Relaxed structures from a DFT study of a free-standing (101) film of 6 cation layers cut from tetragonal (P42/nmc) Hf0.5Zr0.5O2; indexed on a 3.6 × 3.6 × 5.2 Å cell, Hf and Zr in alternate planes, bare, doped with 1 Si for Hf per 45 Å² cell

They can include metastable forms, forms that only their symmetry keeps from distorting, and reference structures, such as a clean host or a free molecule. Many lattices were held, and may come from another functional. Learned potentials proposed many of the starting structures, and made any amorphous part.

A film (11 Hf, 48 O, 1 Si and 12 Zr atoms), relaxed in r2SCAN+rVV10:
72
Lattice="7.1594 0 0 3.5797 6.2971 0 0 0 30.8" pbc="T T F"
O 3.579 0.212 6.981
O 7.172 0.211 6.987
O 5.345 3.702 7.179
O 8.931 3.708 7.177
Hf 3.561 4.624 7.814
Hf 7.143 4.627 7.813
Zr 1.744 1.38 7.893
Zr 5.327 1.398 7.896
O 3.549 2.289 8.484
O 7.131 2.3 8.471
O 5.368 5.805 8.725
O 8.938 5.811 8.715
O 3.566 4.415 9.874
O 7.154 4.414 9.879
O 1.752 1.648 10.13
O 5.349 1.651 10.125
Hf 3.549 2.527 10.717
Hf 7.13 2.536 10.724
Zr 5.346 5.656 10.782
Zr 8.917 5.651 10.765
O 3.554 0.249 11.338
O 7.127 0.224 11.375
O 5.359 3.756 11.61
O 8.94 3.753 11.61
O 3.582 2.33 12.797
O 7.153 2.336 12.804
O 5.36 5.923 13.107
O 8.893 5.9 13.105
Hf 3.554 0.488 13.709
Hf 7.116 0.453 13.67
Zr 5.316 3.596 13.686
Zr 8.908 3.634 13.685
O 3.541 4.494 14.207
O 7.105 4.448 14.332
O 5.36 1.724 14.573
O 1.822 1.75 14.562
O 7.191 0.258 15.722
O 3.628 0.282 15.782
O 5.246 3.877 16.047
O 8.947 3.963 16.052
Zr 1.711 1.587 16.584
Hf 7.064 4.659 16.609
Zr 5.297 1.609 16.661
Hf 3.522 4.769 16.707
O 7.117 2.501 16.936
O 3.473 2.433 17.3
O 5.384 5.977 17.486
O 9.114 6.097 17.642
O 7.245 4.463 18.687
O 3.681 4.566 18.819
O 1.547 1.826 18.983
O 5.406 2.195 18.967
Hf 3.444 2.605 19.532
Zr 5.279 5.972 19.498
O 3.546 0.5 19.718
Zr 8.856 5.742 19.652
Hf 7.09 2.765 19.842
O 7.036 0.424 20.346
O 9.007 3.861 20.551
O 5.791 4.44 20.892
O 4.044 2.455 21.446
O 7.364 2.474 21.864
O 8.628 6.016 21.9
O 2.005 0.324 22.235
Si 5.522 4.969 22.438
Zr 6.853 0.602 22.529
Zr 8.605 3.918 22.625
Hf 3.732 1.338 22.939
O 3.936 4.927 22.905
O 6.78 4.6 23.39
O 2.397 2.619 23.73
O 5.539 1.297 23.819

A film (11 Hf, 48 O, 1 Si and 12 Zr atoms), relaxed in r2SCAN+rVV10:
72
Lattice="7.1594 0 0 3.5797 6.2971 0 0 0 31" pbc="T T F"
O 4.156 6.036 7.004
O 8.979 3.997 7.282
O 3.695 0.091 7.449
O 5.267 3.451 7.419
Hf 7.137 4.266 7.989
Zr 1.757 0.917 8.075
O 7.217 2.109 8.126
Hf 3.558 4.491 8.124
Zr 5.205 1.458 8.203
O 3.361 2.298 8.764
O 5.467 5.452 9.114
O 9.483 5.99 9.126
O 7.62 4.032 9.941
O 5.384 2.038 10.267
O 1.548 1.44 10.361
O 3.64 4.288 10.437
Hf 3.386 2.287 10.911
Zr 8.902 5.392 10.98
O 3.592 0.153 11.116
Zr 5.183 5.668 11.124
Hf 7.113 2.462 11.225
O 6.925 0.291 11.758
O 8.964 3.479 12.015
O 5.897 3.995 12.112
O 4.027 2.064 12.914
O 1.788 0.064 13.277
O 7.197 2.289 13.395
O 8.696 5.769 13.359
Hf 6.964 0.285 13.915
Zr 5.288 3.402 13.981
Zr 8.749 3.701 14.073
O 3.569 4.466 14.062
Hf 3.511 0.499 14.18
O 6.92 4.579 14.735
O 5.389 1.507 15
O 2.282 2.032 15.088
O 0.425 0.076 15.908
O 8.946 4.417 16.238
O 5.099 3.8 16.327
O 3.593 0.312 16.358
Hf 6.964 4.601 16.89
Zr 1.693 1.396 16.954
Zr 5.174 1.709 17.036
O 7.144 2.492 17.03
Hf 3.493 4.823 17.187
O 3.323 2.611 17.668
O 5.389 5.798 17.996
O 5.847 0.072 18.087
O 7.66 4.356 18.905
O 5.352 2.466 19.198
O 1.481 1.822 19.284
O 3.56 4.631 19.366
Hf 3.364 2.604 19.762
O 3.541 0.543 19.917
Zr 8.798 5.709 19.979
Zr 5.151 6.043 20.065
Hf 7.042 2.824 20.154
O 6.855 0.605 20.632
O 5.95 4.439 21.082
O 9.039 3.768 21.151
O 3.973 2.62 21.822
O 1.71 0.516 22.123
O 8.524 6.204 22.096
O 7.053 2.572 22.212
Si 2.732 3.502 22.545
Hf 6.745 0.637 22.708
Zr 5.637 3.743 23.032
O 3.578 4.821 23.062
Zr 3.429 0.725 23.214
O 2.377 2.515 23.754
O 5.393 1.724 23.899
O 6.523 5.225 23.996

A film (11 Hf, 48 O, 1 Si and 12 Zr atoms), relaxed in r2SCAN+rVV10:
72
Lattice="7.1594 0 0 3.5797 6.2971 0 0 0 30.5" pbc="T T F"
O 3.587 0.256 7.021
O 7.166 0.255 7.026
O 5.371 3.75 7.213
O 8.954 3.749 7.214
Zr 1.789 1.429 7.934
Zr 5.368 1.428 7.934
Hf 3.584 4.667 7.85
Hf 7.163 4.669 7.85
O 3.581 2.337 8.52
O 7.161 2.344 8.51
O 5.378 5.848 8.758
O 8.95 5.848 8.759
O 3.585 4.46 9.914
O 7.164 4.459 9.918
O 1.787 1.689 10.162
O 5.376 1.689 10.162
Hf 7.161 2.577 10.75
Hf 3.581 2.573 10.756
Zr 5.372 5.687 10.816
Zr 8.952 5.688 10.817
O 3.582 0.286 11.386
O 7.162 0.275 11.411
O 5.369 3.788 11.645
O 8.958 3.788 11.645
O 3.584 2.377 12.844
O 7.163 2.386 12.833
O 5.381 5.936 13.136
O 8.943 5.936 13.136
Hf 3.583 0.514 13.714
Hf 7.162 0.514 13.706
Zr 5.38 3.631 13.734
Zr 8.947 3.631 13.734
O 3.583 4.52 14.302
O 7.163 4.498 14.353
O 1.779 1.748 14.592
O 5.388 1.748 14.592
O 3.583 0.338 15.77
O 7.163 0.324 15.79
O 5.349 3.888 16.057
O 8.977 3.888 16.057
Hf 3.583 4.757 16.594
Zr 1.801 1.575 16.682
Zr 5.366 1.575 16.682
Hf 7.163 4.743 16.665
O 7.163 2.503 17.166
O 3.583 2.447 17.332
O 5.425 5.977 17.527
O 8.901 5.977 17.527
O 3.584 4.631 18.663
O 7.163 4.54 18.783
O 1.724 1.824 18.974
O 5.443 1.823 18.974
Hf 7.162 2.68 19.549
Hf 3.583 2.728 19.569
Zr 5.297 5.747 19.615
Zr 9.031 5.748 19.615
O 3.583 0.492 19.931
O 7.164 0.299 20.396
O 5.174 3.906 20.508
O 9.154 3.907 20.509
O 7.164 2.59 21.528
Si 3.584 0.595 21.646
O 3.583 2.219 21.719
O 5.739 6.145 21.831
O 8.589 6.147 21.83
Hf 7.163 0.74 22.626
Zr 5.472 3.643 22.662
Zr 8.857 3.641 22.663
O 3.584 4.788 23.026
O 7.165 4.366 23.397
O 1.429 1.857 23.479
O 5.739 1.858 23.479

A film (11 Hf, 48 O, 1 Si and 12 Zr atoms), relaxed in r2SCAN+rVV10:
72
Lattice="7.1594 0 0 3.5797 6.2971 0 0 0 30.6" pbc="T T F"
O 3.577 0.244 7.02
O 7.209 0.243 7.016
O 5.391 3.721 7.214
O 8.969 3.749 7.198
Hf 3.595 4.654 7.845
Hf 7.187 4.654 7.843
Zr 1.808 1.381 7.915
Zr 5.387 1.451 7.939
O 3.589 2.33 8.51
O 7.188 2.328 8.51
O 8.973 5.843 8.737
O 5.39 5.824 8.761
O 3.602 4.448 9.91
O 7.183 4.449 9.908
O 5.389 1.686 10.146
O 1.809 1.655 10.167
Hf 3.588 2.561 10.748
Hf 7.188 2.562 10.748
Zr 5.388 5.686 10.824
Zr 8.968 5.672 10.789
O 3.617 0.267 11.396
O 7.161 0.266 11.4
O 5.392 3.764 11.634
O 8.971 3.783 11.622
O 3.547 2.366 12.832
O 7.236 2.366 12.831
O 8.967 5.877 13.142
O 5.392 5.955 13.11
Hf 3.62 0.491 13.713
Hf 7.158 0.489 13.71
Zr 5.392 3.618 13.7
Zr 8.972 3.638 13.721
O 3.639 4.507 14.301
O 7.143 4.5 14.315
O 5.392 1.749 14.508
O 1.813 1.703 14.615
O 3.792 0.29 15.797
O 6.986 0.291 15.797
O 8.978 3.993 15.999
O 5.383 3.778 16.072
Zr 1.812 1.601 16.636
Hf 3.629 4.705 16.645
Hf 7.15 4.7 16.642
Zr 5.398 1.558 16.655
O 3.516 2.462 17.226
O 7.277 2.5 17.181
O 5.376 6.01 17.331
O 8.966 5.916 17.874
O 5.428 2.057 18.706
O 3.879 4.487 18.662
O 6.859 4.516 18.666
O 1.803 1.711 19.101
Hf 3.665 2.626 19.534
Zr 5.355 5.711 19.451
Si 8.975 5.962 19.549
Zr 7.139 2.683 19.564
O 6.831 0.355 20.084
O 4.034 0.458 20.091
O 8.908 4.412 20.225
O 5.337 3.718 20.551
O 5.466 6.182 21.433
O 3.145 2.551 21.54
O 7.419 2.542 21.667
Zr 8.971 4.125 22.3
O 9.029 6.142 22.283
Hf 7.439 0.571 22.414
Hf 3.545 0.761 22.531
Zr 5.434 3.739 22.572
O 3.742 4.773 23.033
O 7.119 4.78 23.104
O 5.015 2.028 23.382
O 1.821 1.134 23.584

A film (11 Hf, 48 O, 1 Si and 12 Zr atoms), relaxed in r2SCAN+rVV10:
72
Lattice="7.1594 0 0 3.5797 6.2971 0 0 0 30.6" pbc="T T F"
O 3.577 0.319 7.017
O 7.119 0.318 7.029
O 5.336 3.823 7.202
O 8.922 3.793 7.22
Hf 3.556 4.727 7.847
Zr 1.75 1.52 7.943
Zr 5.331 1.459 7.922
Hf 7.125 4.731 7.851
O 3.559 2.397 8.525
O 7.114 2.41 8.51
O 5.352 5.912 8.745
O 8.914 5.9 8.762
O 3.545 4.525 9.909
O 7.139 4.521 9.922
O 1.751 1.759 10.146
O 5.344 1.721 10.174
Hf 3.558 2.633 10.753
Hf 7.117 2.634 10.751
Zr 5.339 5.739 10.795
Zr 8.918 5.756 10.83
O 7.153 0.332 11.416
O 3.525 0.35 11.396
O 8.932 3.827 11.64
O 5.328 3.851 11.62
O 7.067 2.441 12.831
O 3.613 2.437 12.851
O 8.911 6.028 13.095
O 5.348 5.93 13.151
Hf 3.529 0.556 13.711
Hf 7.151 0.555 13.707
Zr 5.339 3.703 13.733
Zr 8.926 3.67 13.703
O 3.499 4.592 14.305
O 7.185 4.569 14.32
O 1.744 1.801 14.501
O 5.359 1.752 14.616
O 3.355 0.367 15.797
O 7.331 0.363 15.817
O 5.331 4.06 15.962
O 8.934 3.798 16.079
Zr 5.363 1.61 16.633
Hf 3.518 4.765 16.646
Hf 7.163 4.763 16.612
Zr 1.752 1.614 16.675
O 3.667 2.524 17.217
O 7.018 2.562 17.217
O 8.934 6.036 17.312
O 5.361 5.911 17.864
O 7.483 4.583 18.615
O 1.725 2.066 18.741
O 3.219 4.559 18.666
O 5.387 1.644 19.103
Zr 3.52 2.705 19.437
Hf 7.129 2.791 19.532
Si 5.469 5.781 19.532
Zr 8.899 5.772 19.538
O 3.234 0.339 20.066
O 5.47 4.196 20.06
O 0.512 0.182 20.212
O 8.793 3.832 20.559
O 3.804 2.606 21.439
O 6.794 2.335 21.524
O 8.964 6.189 21.666
Hf 0.304 0.399 22.257
O 5.671 5.747 22.273
Hf 3.672 0.838 22.392
Zr 5.488 3.613 22.579
Zr 8.99 3.75 22.562
O 1.792 1.756 23.013
O 3.531 4.77 23.091
O 7.307 4.217 23.412
O 4.901 1.918 23.583

A film (11 Hf, 48 O, 1 Si and 12 Zr atoms), relaxed in r2SCAN+rVV10:
72
Lattice="7.1594 0 0 3.5797 6.2971 0 0 0 30.6" pbc="T T F"
O 3.608 0.284 7.023
O 7.166 0.287 7.022
O 5.377 3.787 7.203
O 8.955 3.763 7.218
Hf 3.592 4.697 7.849
Hf 7.163 4.695 7.847
Zr 5.367 1.434 7.923
Zr 1.787 1.479 7.94
O 3.595 2.372 8.513
O 7.151 2.368 8.52
O 5.378 5.876 8.747
O 8.965 5.871 8.758
O 3.581 4.489 9.917
O 7.18 4.492 9.911
O 1.797 1.725 10.145
O 5.371 1.691 10.173
Hf 3.592 2.601 10.752
Hf 7.155 2.602 10.751
Zr 5.375 5.707 10.796
Zr 8.956 5.724 10.827
O 3.562 0.304 11.409
O 7.188 0.314 11.399
O 5.385 3.819 11.62
O 8.952 3.796 11.638
O 3.649 2.407 12.834
O 7.107 2.407 12.844
O 5.369 5.901 13.149
O 8.96 5.996 13.095
Hf 3.564 0.523 13.706
Hf 7.185 0.526 13.71
Zr 8.948 3.64 13.702
Zr 5.378 3.672 13.732
O 3.532 4.54 14.315
O 7.215 4.556 14.304
O 1.805 1.771 14.504
O 5.37 1.722 14.613
O 0.199 0.334 15.803
O 3.391 0.331 15.808
O 5.383 4.031 15.964
O 8.942 3.772 16.077
Zr 5.363 1.576 16.63
Hf 3.55 4.727 16.603
Zr 1.809 1.584 16.675
Hf 7.196 4.74 16.656
O 3.697 2.519 17.204
O 7.05 2.503 17.22
O 8.941 6.006 17.319
O 5.393 5.892 17.863
O 3.264 4.556 18.61
O 1.818 2.053 18.738
O 7.516 4.524 18.673
O 5.371 1.621 19.097
Hf 7.186 2.681 19.425
Zr 3.591 2.744 19.533
Zr 9.002 5.738 19.538
Si 5.28 5.761 19.531
O 0.349 0.314 20.059
O 5.297 4.176 20.06
O 3.074 0.184 20.202
O 9.104 3.823 20.565
O 6.945 2.582 21.423
O 3.953 2.316 21.536
O 8.938 6.177 21.664
Hf 3.286 0.381 22.257
O 5.081 5.732 22.259
Hf 7.076 0.821 22.383
Zr 5.27 3.6 22.571
Zr 8.921 3.73 22.566
O 1.797 1.737 23.016
O 7.218 4.75 23.088
O 3.447 4.209 23.405
O 5.859 1.909 23.578

A film (11 Hf, 48 O, 1 Si and 12 Zr atoms), relaxed in r2SCAN+rVV10:
72
Lattice="7.1594 0 0 3.5797 6.2971 0 0 0 30.3" pbc="T T F"
O 7.361 0.375 6.976
O 3.575 0.4 7.209
O 8.892 3.888 7.218
O 5.446 3.783 7.251
Hf 7.177 4.74 7.884
Hf 3.557 4.795 7.94
Zr 1.722 1.427 7.952
Zr 5.271 1.647 8.017
O 3.539 2.619 8.469
O 7.144 2.383 8.704
O 5.266 5.859 8.829
O 9.138 5.985 8.762
O 7.236 4.639 9.894
O 3.556 4.552 10.119
O 1.914 1.686 10.19
O 5.201 1.741 10.193
Hf 7.161 2.611 10.818
Hf 3.528 2.681 10.78
Zr 8.953 5.781 10.848
Zr 5.353 5.785 10.898
O 7.147 0.527 11.086
O 3.578 0.19 11.716
O 5.621 3.841 11.716
O 8.743 3.808 11.721
O 3.604 2.548 12.776
O 7.16 2.128 13.167
O 4.968 6.057 13.187
O 9.345 6.056 13.191
Si 7.157 0.535 13.736
Hf 3.598 0.583 13.791
Zr 5.344 3.634 13.786
Zr 8.994 3.637 13.791
O 7.168 4.715 14.142
O 2.146 1.8 14.638
O 5.035 1.802 14.645
O 3.589 4.298 14.588
O 7.165 0.465 15.422
O 3.59 0.301 15.97
O 5.51 3.831 16.056
O 8.827 3.831 16.056
Zr 1.817 1.587 16.645
Hf 3.59 4.731 16.626
Zr 5.365 1.586 16.651
Hf 7.168 4.738 16.665
O 3.589 2.593 17.199
O 7.171 2.329 17.366
O 5.152 5.969 17.461
O 9.187 5.967 17.463
O 7.168 4.619 18.672
O 3.592 4.549 18.819
O 1.871 1.748 18.975
O 5.31 1.75 18.974
Hf 7.171 2.648 19.552
Hf 3.59 2.668 19.567
Zr 5.357 5.778 19.599
Zr 8.984 5.777 19.599
O 7.17 0.466 20.169
O 3.592 0.323 20.268
O 5.467 3.851 20.426
O 8.871 3.851 20.424
O 3.589 2.505 21.594
O 7.171 2.482 21.641
O 5.331 5.992 21.814
O 9.01 5.99 21.816
Hf 3.592 0.563 22.388
Hf 7.171 0.623 22.413
Zr 5.371 3.654 22.518
Zr 8.968 3.653 22.518
O 7.17 4.678 23.121
O 3.591 4.592 23.179
O 1.824 1.736 23.324
O 5.354 1.736 23.322

A film (11 Hf, 48 O, 1 Si and 12 Zr atoms), relaxed in r2SCAN+rVV10:
72
Lattice="7.1594 0 0 3.5797 6.2971 0 0 0 30.4" pbc="T T F"
O 3.58 0.282 6.994
O 7.16 0.279 6.988
O 5.377 3.787 7.147
O 8.956 3.726 7.19
Hf 3.595 4.681 7.815
Hf 7.157 4.679 7.816
Zr 5.382 1.409 7.87
Zr 1.805 1.484 7.911
O 3.626 2.371 8.486
O 7.131 2.366 8.488
O 5.371 5.846 8.711
O 8.955 5.855 8.697
O 3.529 4.478 9.886
O 7.222 4.477 9.884
O 5.376 1.628 10.143
O 1.8 1.741 10.072
Hf 3.614 2.573 10.715
Hf 7.141 2.57 10.716
Zr 5.374 5.678 10.751
Zr 8.958 5.711 10.774
O 3.531 0.312 11.35
O 7.221 0.317 11.345
O 5.377 3.793 11.518
O 8.954 3.737 11.628
O 3.786 2.375 12.834
O 6.965 2.371 12.836
O 8.96 6.046 12.998
O 5.374 5.808 13.112
Hf 3.56 0.479 13.651
Hf 7.195 0.483 13.672
Zr 5.38 3.61 13.708
Zr 8.957 3.631 13.651
O 3.472 4.541 14.263
O 7.28 4.538 14.252
O 1.796 1.763 14.354
O 5.38 1.623 14.893
O 0.345 0.273 15.672
O 3.266 0.276 15.652
O 5.377 4.08 15.762
O 8.967 3.695 16.165
Zr 1.822 1.504 16.538
Hf 3.618 4.75 16.511
Zr 7.144 4.757 16.534
Si 5.352 1.541 16.579
O 3.961 2.318 17.122
O 6.744 2.306 17.147
O 8.95 6.242 17.138
O 5.411 5.858 17.529
O 1.782 1.944 18.649
O 7.41 4.503 18.611
O 3.403 4.556 18.555
O 5.308 1.566 19.207
Hf 7.067 2.568 19.368
Hf 3.567 2.637 19.494
Zr 5.296 5.685 19.524
Zr 8.947 5.775 19.522
O 3.403 0.319 20.149
O 7.258 0.434 20.076
O 5.342 3.808 20.179
O 9.186 3.846 20.479
O 7.146 2.563 21.422
O 3.803 2.355 21.574
O 8.956 6.104 21.684
O 5.247 5.787 21.816
Hf 3.413 0.407 22.26
Hf 7.131 0.756 22.316
Zr 5.35 3.582 22.437
Zr 9.01 3.673 22.478
O 7.231 4.686 23.04
O 1.814 1.66 23.113
O 3.556 4.441 23.195
O 5.768 1.847 23.412
